Relaxed structures: β-Al0.5In0.25Ga1.25O3/β-Al1.5Ga0.5O3 on β-AlGaO3(010)

Each layer is strained to the substrate's lattice, and an alloy is one ordered cell. In a superlattice, the layers' middles were held while the interfaces relaxed.

A superlattice of the two layers (Al28Ga24In4O84), relaxed in r2SCAN:
140
Lattice="5.714 0 0 -2.8961 11.6772 0 0 0 21.0264" pbc="T T T"
O 0.17 1.838 0.046
O 0.046 5.894 0.037
Al -0.069 7.788 0.029
O 0.081 9.705 0.041
Al -1.482 10.611 0.05
Ga 4.274 0.984 0.056
O 2.633 1.853 0.058
O 2.797 6.043 0.092
O 2.643 9.823 0.06
O 4.309 3.814 1.549
O -1.223 7.865 1.513
O 1.252 7.976 1.507
O -1.47 11.585 1.518
Al 1.283 1.755 1.572
O 1.46 3.699 1.557
Ga 0.047 4.872 1.558
Ga 2.861 7.092 1.576
Al 1.468 9.848 1.561
O 1.334 11.651 1.578
Ga 4.253 0.978 3.108
O 0.167 1.788 3.099
O 2.619 1.839 3.099
In 2.938 3.976 3.085
O 0.08 5.868 3.102
O 2.831 6.072 3.097
Ga -0.094 7.787 3.085
O 0.14 9.726 3.097
O 2.617 9.737 3.095
Ga -1.494 10.625 3.085
Al 1.262 1.753 4.634
O 1.45 3.686 4.634
O 4.29 3.82 4.634
Ga 0.035 4.858 4.634
Ga 2.852 7.053 4.634
O -1.254 7.871 4.634
O 1.266 7.969 4.634
Al 1.475 9.844 4.634
O -1.474 11.605 4.634
O 1.344 11.646 4.634
Ga 4.253 0.963 6.179
O 0.161 1.793 6.179
O 2.621 1.834 6.179
In 2.932 3.962 6.179
O 0.075 5.857 6.179
O 2.824 6.06 6.179
Ga -0.088 7.782 6.179
O 0.14 9.725 6.179
O 2.612 9.749 6.179
Ga -1.492 10.618 6.179
Al 1.274 1.768 7.715
O 1.464 3.689 7.736
O 4.286 3.808 7.74
Ga 0.037 4.843 7.716
Ga 2.851 7.064 7.708
O -1.251 7.874 7.727
O 1.26 7.969 7.727
Al 1.47 9.841 7.72
O -1.472 11.615 7.721
O 1.342 11.648 7.724
O 2.804 6.05 9.223
Ga 4.268 0.973 9.258
O 0.169 1.828 9.266
O 2.63 1.847 9.26
In 2.953 3.971 9.314
O 0.044 5.814 9.273
Ga -0.099 7.754 9.282
O 0.138 9.715 9.271
O 2.609 9.771 9.253
Ga -1.486 10.625 9.261
O 4.232 0.017 10.824
Al 1.312 1.773 10.78
Ga 0.011 4.804 10.819
Ga 2.841 6.974 10.798
O -1.263 7.82 10.829
O 1.265 7.948 10.831
Al 1.468 9.857 10.778
O -1.441 11.605 10.816
O 1.511 3.717 10.912
O 4.185 3.861 10.984
O 2.786 5.815 12.23
Al 4.282 1.039 12.26
O 0.162 1.798 12.264
O 2.735 1.974 12.273
Al 2.901 3.919 12.322
O 0.055 5.907 12.271
Al -0.077 7.768 12.282
O 0.078 9.688 12.27
O 2.65 9.823 12.255
Al -1.479 10.609 12.263
O 4.23 0.067 13.731
Al 1.349 1.785 13.721
O 1.553 3.752 13.738
Ga -0.021 4.783 13.723
Ga 2.837 6.899 13.718
O -1.268 7.78 13.732
O 1.265 7.929 13.734
Al 1.465 9.877 13.727
O -1.416 11.594 13.725
O 4.084 3.908 13.759
Al 4.291 1.055 15.19
O 0.167 1.833 15.19
O 2.737 1.99 15.19
Al 2.902 3.933 15.19
O 2.782 5.804 15.19
O 0.036 5.873 15.19
Al -0.085 7.744 15.19
O 0.081 9.687 15.19
O 2.65 9.844 15.19
Al -1.473 10.622 15.19
O 4.23 0.072 16.649
Al 1.355 1.802 16.649
O 1.555 3.75 16.649
O 4.083 3.894 16.649
Ga -0.02 4.771 16.649
Ga 2.838 6.906 16.649
O -1.265 7.783 16.649
O 1.262 7.927 16.649
Al 1.463 9.875 16.649
O -1.412 11.605 16.649
Al 4.284 1.051 18.107
O 0.17 1.79 18.106
O 2.732 1.973 18.112
Al 2.898 3.932 18.062
O 2.791 5.833 18.144
O 0.061 5.917 18.086
Al -0.08 7.771 18.1
O 0.079 9.69 18.099
O 2.655 9.817 18.114
Al -1.478 10.619 18.113
O 1.509 3.73 19.444
O 4.202 3.871 19.378
O 4.225 0.018 19.529
Ga 0.019 4.834 19.548
Al 1.322 1.761 19.576
Ga 2.854 7 19.568
O -1.233 7.817 19.581
O 1.256 7.957 19.583
Al 1.467 9.864 19.588
O -1.443 11.571 19.594
In 2.954 3.976 21.024
